Relaxed structures: P41212 TeO2(100) on P42/m La2Pd2O5(111)

2 cells of TeO2(100) on 1 of La2Pd2O5(111), with [01-1] along [01-1]; the film is strained by −1.1% and −3.5% in the plane and +2.7% along its normal. The learned potential PET-MAD placed the film on the substrate, for up to three pairs of terminations. DFT then relaxed up to 6 Å on each side of the interface, with the rest of the substrate held and the rest of the film rigid, and the same atoms of each slab alone.

The interface (28 La, 134 O, 28 Pd and 32 Te atoms), relaxed in r2SCAN+rVV10:
222
Lattice="8.7221 0 0 -3.6094 7.9402 0 0 0 60.48" pbc="T T F"
O 1.036 7.301 7.674
La 4.372 1.736 7.997
O 3.627 4.172 8.038
La 3.271 6.925 8.061
O 6.591 1.229 8.242
Pd 1.717 3.953 8.564
O 5.731 6.333 8.736
Pd -1.478 5.031 8.962
O -0.136 3.598 9.174
O 2.754 0.499 9.381
Pd 0.49 6.939 9.567
O 2.005 5.585 9.737
Pd -2.757 7.9 9.949
O 4.846 2.428 10.105
La 7.134 1.928 10.406
La 4.449 4.757 10.402
O 4.048 7.443 10.456
O -1.865 4.557 10.913
O 0.906 1.617 11.206
La 0.736 4.249 11.497
La 3.347 1.352 11.613
O 0.102 6.663 11.576
O 3.002 3.665 11.918
Pd -1.807 6.212 12.079
O 5.835 0.732 12.329
Pd 3.677 7.252 12.473
O 5.028 5.764 12.699
O -0.84 2.756 12.958
Pd 0.525 1.267 13.169
O -1.598 7.794 13.316
Pd 5.982 2.303 13.596
O 1.204 4.841 13.725
O 4.061 1.853 14.079
La 0.847 7.15 14.062
La 3.453 4.273 14.16
O 3.302 6.891 14.437
O 6.023 3.954 14.82
La -2.851 6.571 15.097
O 0.151 1.052 15.178
La -0.245 3.694 15.195
O -0.601 6.003 15.531
Pd 6.952 0.601 15.661
O 2.201 3.05 15.94
Pd 3.687 1.637 16.088
O 5.052 0.148 16.298
O 4.273 5.08 16.571
Pd 5.638 3.591 16.781
O 7.124 2.178 16.929
Pd 2.372 4.628 17.209
O -2.406 7.165 17.338
La 0.847 1.534 17.675
O 0.451 4.177 17.692
La -0.156 6.597 17.773
O 3.302 1.274 18.05
O 2.413 6.278 18.433
La 5.871 0.955 18.71
O 5.264 3.376 18.791
La 4.868 6.018 18.807
O 8.121 0.387 19.144
Pd 3.343 2.925 19.274
O -1.408 5.374 19.553
Pd 0.077 3.961 19.701
O 1.442 2.472 19.911
O 0.664 7.404 20.184
Pd 2.029 5.915 20.394
O 3.514 4.502 20.542
Pd -1.237 6.952 20.821
O 6.316 1.549 20.951
La 5.96 3.858 21.288
O 5.564 6.501 21.304
La -0.156 0.981 21.385
O -0.307 3.599 21.662
O 2.413 0.662 22.045
La 2.262 3.279 22.322
La 4.868 0.402 22.42
O 1.655 5.7 22.403
O 4.512 2.711 22.757
Pd -0.266 5.249 22.886
O 3.704 7.698 23.166
Pd 5.19 6.285 23.314
O -2.167 4.796 23.524
O 0.664 1.788 23.797
Pd 2.029 0.299 24.007
O -0.095 6.826 24.155
Pd 7.485 1.335 24.434
O 2.707 3.873 24.563
O 5.564 0.885 24.917
La 2.351 6.182 24.9
La 4.957 3.305 24.998
O 4.805 5.923 25.275
O -1.196 2.986 25.658
La -1.347 5.603 25.935
O 1.655 0.084 26.016
La 1.259 2.726 26.033
O 0.902 5.035 26.37
Pd 4.846 7.573 26.499
O 3.704 2.082 26.779
Pd 5.19 0.669 26.926
O 2.955 7.134 27.141
O 5.779 4.104 27.404
Pd 7.125 2.617 27.629
O -0.109 1.198 27.789
Pd 3.898 3.661 28.047
O -0.911 6.215 28.173
La 2.341 0.551 28.507
O 1.968 3.225 28.489
La 1.38 5.674 28.573
O 4.808 0.321 28.897
O 3.959 5.314 29.264
La 7.391 0.046 29.642
O 6.72 2.421 29.638
La 6.397 5.054 29.686
Pd 4.804 1.976 30.138
O -2.692 7.415 30.107
O 0.088 4.414 30.259
Pd 1.523 2.987 30.43
O 2.892 1.503 30.688
O 2.144 6.327 30.953
Pd 3.448 4.832 31.264
O 4.966 3.537 31.367
Pd 0.327 5.854 31.646
O 7.79 0.719 31.904
O -1.6 5.56 32.096
La 1.677 0.063 32.315
O 1.02 2.7 32.374
La 7.07 3.134 32.559
O 0.592 7.184 33.095
Te 1.915 4.138 33.279
Te 3.278 7.594 33.353
O 6.159 1.292 33.894
O 5.018 7.535 34.185
O 2.85 3.033 34.461
O 2.722 0.246 34.743
O -0.482 2.992 34.715
O 5.706 3.831 34.681
Te 0.41 6.821 35.137
O 2.357 6.862 35.065
Te 6.706 2.655 35.752
Te 0.968 0.441 35.971
Te 3.719 4.324 35.963
O -2.186 6.629 36.513
O 4.253 2.644 36.636
O 2.021 4.412 36.854
O 0.805 7.851 36.905
O 8.053 0.493 36.978
O -1.523 4.113 37.071
O 1.973 1.173 37.604
O 4.563 5.121 37.701
Te 3.805 1.263 38.122
Te -2.356 5.394 38.214
Te 0.87 3.505 38.299
Te 3.362 7.409 38.344
O 6.413 1.209 38.883
O 0.359 5.24 38.866
O 2.398 3.245 39.371
O 4.954 7.215 39.371
O 5.841 3.738 39.547
O -0.325 7.708 39.547
O -0.184 2.734 40.077
O 2.373 6.704 40.077
Te 6.722 2.426 40.584
Te 0.556 6.396 40.584
Te 1.003 0.359 40.828
Te 3.559 4.329 40.828
O 4.074 2.558 41.348
O -2.092 6.528 41.348
O 8.128 0.535 41.824
O 1.962 4.505 41.824
O 4.681 0.044 41.99
O -1.485 4.014 41.99
O 1.984 1.048 42.529
O 4.54 5.018 42.529
Te 3.802 1.357 43.031
Te -2.363 5.327 43.031
Te 0.801 3.428 43.276
Te 3.358 7.398 43.276
O 6.437 1.224 43.798
O 0.271 5.194 43.798
O 2.398 3.245 44.274
O 4.954 7.215 44.274
O 5.841 3.738 44.45
O -0.325 7.708 44.45
O -0.184 2.734 44.98
O 2.373 6.704 44.98
Te 6.722 2.426 45.487
Te 0.556 6.396 45.487
Te 1.003 0.359 45.731
Te 3.559 4.329 45.731
O 4.074 2.558 46.251
O -2.092 6.528 46.251
O 8.128 0.535 46.727
O 1.962 4.505 46.727
O 4.681 0.044 46.893
O -1.485 4.014 46.893
O 1.988 1.063 47.466
O 4.545 5.033 47.466
Te 3.807 1.303 48.01
Te -2.359 5.273 48.01
Te 0.793 3.452 48.149
Te 3.349 7.422 48.149
O 6.424 1.198 48.775
O 0.259 5.169 48.775
O 2.386 3.332 49.164
O 4.943 7.302 49.164
O 6.002 3.763 49.403
O -0.164 7.733 49.403
O -0.141 2.59 49.877
O 2.415 6.56 49.877
Te 6.789 2.375 50.488
Te 0.624 6.345 50.488
Te 0.828 0.364 50.693
Te 3.384 4.335 50.693
O 3.686 2.391 51.115
O -2.479 6.362 51.115
O 8 0.646 51.633
O 1.834 4.616 51.633
O -1.422 3.926 51.988
O 1.135 7.896 51.988
O 1.993 0.598 52.564
O 4.549 4.568 52.564
Te 3.708 1.329 52.708
Te 6.264 5.299 52.708

The strained slab of P41212 TeO2(100) alone (64 O and 32 Te atoms), relaxed in r2SCAN+rVV10:
96
Lattice="8.7221 0 0 -3.6094 7.9402 0 0 0 33.6" pbc="T T F"
Te 0.773 3.555 7.285
Te 3.329 7.527 7.286
O 6.886 1.436 7.434
O 0.72 5.405 7.434
O 2.438 3.174 7.998
O 4.994 7.145 7.999
O 5.724 3.879 8.355
O -0.442 7.849 8.355
O -0.212 3.111 8.859
O 2.345 7.082 8.86
Te 6.625 2.611 9.306
Te 0.46 6.581 9.306
Te 1.083 0.305 9.503
Te 3.639 4.275 9.503
O 4.167 2.579 10.149
O -1.998 6.55 10.149
O 8.195 0.483 10.535
O 2.03 4.453 10.535
O -1.598 3.954 10.801
O 0.959 7.924 10.801
O 1.999 1.152 11.194
O 4.555 5.122 11.194
Te 3.768 1.342 11.845
Te -2.398 5.312 11.845
Te 0.825 3.494 11.938
Te 3.382 7.465 11.938
O 6.464 1.266 12.488
O 0.298 5.236 12.488
O 2.361 3.266 13.011
O 4.917 7.236 13.011
O 5.804 3.759 13.186
O -0.362 7.729 13.186
O -0.221 2.756 13.716
O 2.336 6.726 13.716
Te 6.685 2.447 14.223
Te 0.519 6.417 14.223
Te 0.966 0.38 14.467
Te 3.522 4.35 14.467
O 4.037 2.579 14.987
O -2.129 6.549 14.987
O 8.091 0.557 15.463
O 1.926 4.527 15.463
O 4.644 0.066 15.629
O -1.522 4.036 15.629
O 1.947 1.069 16.168
O 4.503 5.04 16.168
Te 3.765 1.378 16.67
Te -2.4 5.348 16.67
Te 0.764 3.449 16.915
Te 3.321 7.42 16.915
O 6.4 1.245 17.438
O 0.234 5.216 17.438
O 2.361 3.266 17.913
O 4.917 7.236 17.913
O 5.804 3.759 18.089
O -0.362 7.729 18.089
O -0.221 2.756 18.619
O 2.336 6.726 18.619
Te 6.685 2.447 19.126
Te 0.519 6.417 19.126
Te 0.966 0.38 19.37
Te 3.522 4.35 19.37
O 4.037 2.579 19.89
O -2.129 6.549 19.89
O 8.091 0.557 20.366
O 1.926 4.527 20.366
O 4.644 0.066 20.532
O -1.522 4.036 20.532
O 1.951 1.084 21.106
O 4.508 5.054 21.106
Te 3.77 1.324 21.65
Te -2.396 5.295 21.65
Te 0.756 3.473 21.788
Te 3.312 7.443 21.788
O 6.388 1.22 22.414
O 0.222 5.19 22.414
O 2.35 3.353 22.803
O 4.906 7.323 22.803
O 5.965 3.784 23.042
O -0.201 7.754 23.042
O -0.178 2.611 23.516
O 2.378 6.581 23.516
Te 6.753 2.397 24.128
Te 0.587 6.367 24.128
Te 0.791 0.386 24.332
Te 3.347 4.356 24.332
O 3.65 2.413 24.754
O -2.516 6.383 24.754
O 7.963 0.667 25.272
O 1.797 4.638 25.272
O -1.459 3.947 25.627
O 1.098 7.917 25.627
O 1.956 0.619 26.203
O 4.512 4.589 26.203
Te 3.671 1.35 26.347
Te 6.227 5.321 26.347

The interface (28 La, 134 O, 28 Pd and 32 Te atoms), relaxed in r2SCAN+rVV10:
222
Lattice="8.7221 0 0 -3.6094 7.9402 0 0 0 60.48" pbc="T T F"
O 0.717 3.894 7.345
Pd 2.218 2.658 7.664
O 3.487 1.183 7.952
Pd 0.774 5.421 8.549
O 8.538 0.168 8.652
La -0.552 2.5 8.969
La -1.597 7.539 9.012
O -1.21 5.074 9.058
O 1.776 2.288 9.572
O 1.005 7.118 9.722
La 4.319 1.987 10.016
La 3.472 6.974 10.058
O 3.752 4.376 10.227
O 6.591 1.392 10.339
Pd 1.842 3.96 10.687
O 5.819 6.354 10.878
Pd -1.459 4.928 11.039
O -0.085 3.453 11.232
O 2.781 0.401 11.417
Pd 0.554 6.881 11.689
O 2.034 5.534 11.914
Pd -2.726 7.931 12.113
O 4.829 2.482 12.301
La 4.461 4.813 12.589
O 4.079 7.489 12.599
La 7.06 1.942 12.659
O -1.8 4.568 13.003
O 0.91 1.63 13.35
La 0.759 4.247 13.627
La 3.365 1.37 13.724
O 0.151 6.668 13.707
O 3.008 3.679 14.061
Pd -1.77 6.217 14.191
O 5.81 0.726 14.47
Pd 3.687 7.253 14.618
O 5.052 5.764 14.828
O -0.84 2.756 15.101
Pd 0.525 1.267 15.311
O -1.598 7.794 15.459
Pd 5.982 2.303 15.738
O 1.204 4.841 15.868
O 4.061 1.853 16.221
La 0.847 7.15 16.204
La 3.453 4.273 16.302
O 3.302 6.891 16.579
O 6.023 3.954 16.962
La -2.851 6.571 17.239
O 0.151 1.052 17.32
La -0.245 3.694 17.337
O -0.601 6.003 17.674
Pd 6.952 0.601 17.803
O 2.201 3.05 18.083
Pd 3.687 1.637 18.231
O 5.052 0.148 18.441
O 4.273 5.08 18.714
Pd 5.638 3.591 18.924
O 7.124 2.178 19.072
Pd 2.372 4.628 19.351
O -2.406 7.165 19.48
La 0.847 1.534 19.817
O 0.451 4.177 19.834
La -0.156 6.597 19.915
O 3.302 1.274 20.192
O 2.413 6.278 20.575
La 5.871 0.955 20.852
O 5.264 3.376 20.933
La 4.868 6.018 20.95
O 8.121 0.387 21.287
Pd 3.343 2.925 21.416
O -1.408 5.374 21.695
Pd 0.077 3.961 21.843
O 1.442 2.472 22.053
O 0.664 7.404 22.327
Pd 2.029 5.915 22.537
O 3.514 4.502 22.685
Pd -1.237 6.952 22.964
O 6.316 1.549 23.093
La 5.96 3.858 23.43
O 5.564 6.501 23.447
La -0.156 0.981 23.528
O -0.307 3.599 23.805
O 2.413 0.662 24.188
La 2.262 3.279 24.465
O 1.655 5.7 24.546
La 4.868 0.402 24.563
O 4.512 2.711 24.899
Pd -0.266 5.249 25.029
O 3.704 7.698 25.308
Pd 5.19 6.285 25.456
O -2.167 4.796 25.666
O 0.664 1.788 25.939
Pd 2.029 0.299 26.149
O -0.095 6.826 26.297
Pd 7.485 1.335 26.577
O 2.707 3.873 26.706
La 2.351 6.182 27.043
O 5.564 0.885 27.06
La 4.957 3.305 27.141
O 4.8 5.922 27.418
O -1.209 2.993 27.782
La -1.347 5.605 28.082
O 1.646 0.078 28.164
La 1.255 2.733 28.169
O 0.898 5.041 28.508
Pd 4.833 7.572 28.636
O 3.691 2.06 28.892
Pd 5.175 0.679 29.073
O 2.936 7.143 29.321
O 5.763 4.108 29.561
Pd 7.14 2.633 29.738
O -0.104 1.225 29.87
Pd 3.839 3.625 30.155
O -0.899 6.197 30.328
La 2.282 0.557 30.625
O 1.944 3.156 30.643
La 1.305 5.495 30.801
O 4.743 0.41 31.027
O 3.839 5.294 31.304
O 6.841 2.413 31.721
La 3.813 7.924 31.652
La 6.293 5.077 31.805
O -2.758 7.41 32.057
Pd 4.865 2.112 32.211
O -0.24 4.61 32.748
O 2.16 6.49 32.934
Pd 3.569 5.025 33.271
O 5.006 3.671 33.414
Te 0.241 2.961 33.481
Te 1.265 7.918 34.015
O 6.704 0.527 34.296
O 1.631 3.678 34.479
O 0.69 0.814 35.049
O -1.004 2.916 35.006
O 4.05 1.34 35.299
O 3.506 5.106 35.323
O 1.089 6.686 35.479
Te 7.836 1.172 35.951
Te 4.631 2.958 36.219
Te 1.839 4.962 36.166
Te -1.657 7.196 36.357
O 5.278 6.986 36.911
O 2.87 3.039 36.999
O -0.928 5.694 37.271
O 0.261 2.285 37.449
O 5.536 1.853 37.499
O 2.762 6.2 37.584
O 2.356 0.43 37.873
O 5.009 4.399 37.989
Te 1.722 2.127 38.604
Te 4.351 6.023 38.624
Te 4.997 0.294 38.742
Te -1.256 4.235 38.719
O 6.788 0.485 39.323
O 0.586 4.467 39.263
O 4.119 1.591 39.793
O -2.047 5.561 39.793
O 0.586 0.959 39.968
O 3.143 4.929 39.968
O 7.278 3 40.499
O 1.113 6.97 40.499
Te 7.749 1.218 41.005
Te 1.583 5.188 41.005
Te 4.625 3.096 41.249
Te -1.541 7.067 41.249
O 2.8 2.832 41.77
O 5.356 6.802 41.77
O 5.446 1.716 42.246
O -0.72 5.686 42.246
O 0.26 2.345 42.411
O 2.816 6.315 42.411
O 2.29 0.305 42.951
O 4.846 4.275 42.951
Te 1.818 2.088 43.452
Te 4.375 6.058 43.452
Te 4.946 0.213 43.698
Te -1.22 4.184 43.698
O 6.773 0.462 44.22
O 0.607 4.432 44.22
O 4.119 1.591 44.696
O -2.047 5.561 44.696
O 0.586 0.959 44.871
O 3.143 4.929 44.871
O 7.278 3 45.402
O 1.113 6.97 45.402
Te 7.749 1.218 45.908
Te 1.583 5.188 45.908
Te 4.625 3.096 46.152
Te -1.541 7.067 46.152
O 2.8 2.832 46.673
O 5.356 6.802 46.673
O 5.446 1.716 47.149
O -0.72 5.686 47.149
O 0.26 2.345 47.315
O 2.816 6.315 47.315
O 2.301 0.315 47.888
O 4.858 4.285 47.888
Te 1.768 2.07 48.432
Te 4.324 6.04 48.432
Te 4.971 0.215 48.571
Te -1.195 4.185 48.571
O 6.755 0.44 49.196
O 0.589 4.41 49.196
O 4.203 1.617 49.585
O -1.963 5.587 49.585
O 0.542 1.116 49.824
O 3.098 5.086 49.824
O 7.129 2.978 50.298
O 0.963 6.949 50.298
Te 7.675 1.259 50.91
Te 1.51 5.229 50.91
Te 4.702 2.94 51.114
Te -1.463 6.91 51.114
O 2.808 2.411 51.536
O 5.365 6.381 51.536
O 5.6 1.645 52.054
O -0.565 5.615 52.054
O 0.153 2.365 52.41
O 2.71 6.336 52.41
O 1.877 0.127 52.985
O 4.433 4.097 52.985
Te 1.832 1.991 53.129
Te 4.389 5.961 53.129

The interface (28 La, 134 O, 28 Pd and 32 Te atoms), relaxed in r2SCAN+rVV10:
222
Lattice="8.7221 0 0 -3.6094 7.9402 0 0 0 60.48" pbc="T T F"
O 2.802 5.791 7.644
Pd 4.208 4.443 7.893
O 5.643 3.039 8.039
O 8.484 0.263 8.296
Pd 0.96 5.567 8.295
La -0.772 2.573 8.613
O -0.981 5.249 8.73
La -1.779 7.686 8.869
O 1.832 2.181 9.051
O 0.895 7.363 9.391
La 3.405 7.009 9.632
La 4.401 1.968 9.675
O 3.735 4.332 9.86
O 6.673 1.37 10.124
Pd 1.823 3.843 10.246
O 5.803 6.361 10.534
Pd -1.403 4.967 10.683
O -0.077 3.438 10.85
O 2.731 0.411 11.187
Pd 0.525 6.916 11.359
O 1.975 5.474 11.496
Pd -2.762 7.912 11.829
O 4.819 2.516 11.932
La 7.063 1.944 12.346
La 4.443 4.841 12.257
O 4.051 7.467 12.295
O -1.814 4.572 12.646
O 0.91 1.63 13.016
La 0.759 4.247 13.293
La 3.365 1.37 13.391
O 0.151 6.668 13.374
O 3.008 3.679 13.727
Pd -1.77 6.217 13.857
O 5.81 0.726 14.136
Pd 3.687 7.253 14.284
O 5.052 5.764 14.494
O -0.84 2.756 14.767
Pd 0.525 1.267 14.977
O -1.598 7.794 15.125
Pd 5.982 2.303 15.405
O 1.204 4.841 15.534
O 4.061 1.853 15.888
La 0.847 7.15 15.871
La 3.453 4.273 15.969
O 3.302 6.891 16.245
O 6.023 3.954 16.629
La -2.851 6.571 16.906
O 0.151 1.052 16.987
La -0.245 3.694 17.003
O -0.601 6.003 17.34
Pd 6.952 0.601 17.47
O 2.201 3.05 17.749
Pd 3.687 1.637 17.897
O 5.052 0.148 18.107
O 4.273 5.08 18.38
Pd 5.638 3.591 18.59
O 7.124 2.178 18.738
Pd 2.372 4.628 19.017
O -2.406 7.165 19.147
La 0.847 1.534 19.484
O 0.451 4.177 19.5
La -0.156 6.597 19.581
O 3.302 1.274 19.858
O 2.413 6.278 20.242
La 5.871 0.955 20.519
O 5.264 3.376 20.599
La 4.868 6.018 20.616
O 8.121 0.387 20.953
Pd 3.343 2.925 21.083
O -1.408 5.374 21.362
Pd 0.077 3.961 21.51
O 1.442 2.472 21.72
O 0.664 7.404 21.993
Pd 2.029 5.915 22.203
O 3.514 4.502 22.351
Pd -1.237 6.952 22.63
O 6.316 1.549 22.759
La 5.96 3.858 23.096
O 5.564 6.501 23.113
La -0.156 0.981 23.194
O -0.307 3.599 23.471
O 2.413 0.662 23.854
La 2.262 3.279 24.131
La 4.868 0.402 24.229
O 1.655 5.7 24.212
O 4.512 2.711 24.566
Pd -0.266 5.249 24.695
O 3.704 7.698 24.975
Pd 5.19 6.285 25.123
O -2.167 4.796 25.333
O 0.664 1.788 25.606
Pd 2.029 0.299 25.816
O -0.095 6.826 25.964
Pd 7.485 1.335 26.243
O 2.707 3.873 26.372
O 5.564 0.885 26.726
La 2.351 6.182 26.709
La 4.957 3.305 26.807
O 4.803 5.926 27.086
O -1.192 2.974 27.475
O 1.631 0.09 27.803
La 1.223 2.778 27.818
La -1.362 5.605 27.756
O 0.885 5.074 28.189
Pd 4.826 7.566 28.344
O 3.735 2.061 28.558
Pd 5.235 0.658 28.758
O 2.966 7.108 28.964
O 5.851 4.123 29.228
Pd 7.134 2.597 29.442
O -0.146 1.159 29.657
Pd 3.957 3.677 29.77
O -0.901 6.276 30.037
La 2.3 0.58 30.118
O 2.005 3.308 30.201
La 1.424 5.704 30.449
O 4.909 0.32 30.752
O 4.106 5.22 31.072
O 6.663 2.458 31.443
La -2.005 4.914 31.577
La 7.354 0.175 31.852
Pd 4.745 2.053 31.877
O 0.149 4.376 31.91
Pd 1.504 2.947 32.12
O -2.744 7.78 32.064
O 2.881 1.483 32.245
Te 3.75 4.507 32.995
O 2.675 6.033 33.006
Te 2.114 0.216 33.677
O 5.345 5.253 33.651
O 1.211 2.056 33.976
O 7.277 0.604 34.283
O 3.825 0.667 34.588
O 3.246 3.844 34.905
O 0.513 4.692 34.93
O -2.562 7.751 35.368
Te 1.579 3.363 35.667
Te 4.274 7.488 35.667
Te 4.843 1.381 36.035
Te -1.325 5.199 35.983
O -1.176 3.408 36.531
O 1.847 7.582 36.556
O 3.25 1.553 37.044
O 5.775 5.457 37.046
O 8.14 0.899 37.082
O 2.246 4.872 37.142
O -0.347 5.99 37.511
O 5.648 2.053 37.987
Te 1.471 6.199 38.186
Te 7.47 2.263 38.3
Te 2.089 0.478 38.429
Te 4.636 4.423 38.384
O 1.525 2.192 38.96
O 4.055 6.163 38.965
O 3.636 0.227 39.459
O 6.193 4.197 39.459
O 7.079 0.72 39.635
O 0.914 4.69 39.635
O 3.611 3.687 40.165
O -2.555 7.657 40.165
Te 1.795 3.378 40.672
Te 4.351 7.348 40.672
Te 4.798 1.311 40.916
Te -1.368 5.281 40.916
O -0.854 3.511 41.436
O 1.703 7.481 41.436
O 3.201 1.488 41.912
O 5.757 5.458 41.912
O -0.246 0.997 42.078
O 2.31 4.967 42.078
O 5.779 2.001 42.617
O -0.387 5.971 42.617
Te 7.597 2.309 43.119
Te 1.432 6.279 43.119
Te 2.04 0.411 43.364
Te 4.596 4.381 43.364
O 1.51 2.177 43.886
O 4.066 6.147 43.886
O 3.636 0.227 44.362
O 6.193 4.197 44.362
O 7.079 0.72 44.538
O 0.914 4.69 44.538
O 3.611 3.687 45.068
O -2.555 7.657 45.068
Te 1.795 3.378 45.575
Te 4.351 7.348 45.575
Te 4.798 1.311 45.819
Te -1.368 5.281 45.819
O -0.854 3.511 46.339
O 1.703 7.481 46.339
O 3.201 1.488 46.815
O 5.757 5.458 46.815
O -0.246 0.997 46.981
O 2.31 4.967 46.981
O 5.783 2.015 47.554
O -0.383 5.985 47.554
Te 7.601 2.256 48.098
Te 1.436 6.226 48.098
Te 2.031 0.434 48.237
Te 4.588 4.404 48.237
O 1.497 2.151 48.863
O 4.054 6.121 48.863
O 3.625 0.314 49.252
O 6.181 4.284 49.252
O 7.24 0.745 49.491
O 1.075 4.715 49.491
O 3.654 3.542 49.965
O -2.512 7.512 49.965
Te 1.862 3.328 50.576
Te 4.418 7.298 50.576
Te 4.623 1.317 50.781
Te -1.543 5.287 50.781
O -1.241 3.344 51.203
O 1.316 7.314 51.203
O 3.072 1.599 51.721
O 5.629 5.569 51.721
O -0.183 0.908 52.076
O 2.373 4.878 52.076
O 5.788 1.55 52.652
O -0.378 5.521 52.652
Te 7.503 2.282 52.796
Te 1.337 6.252 52.796
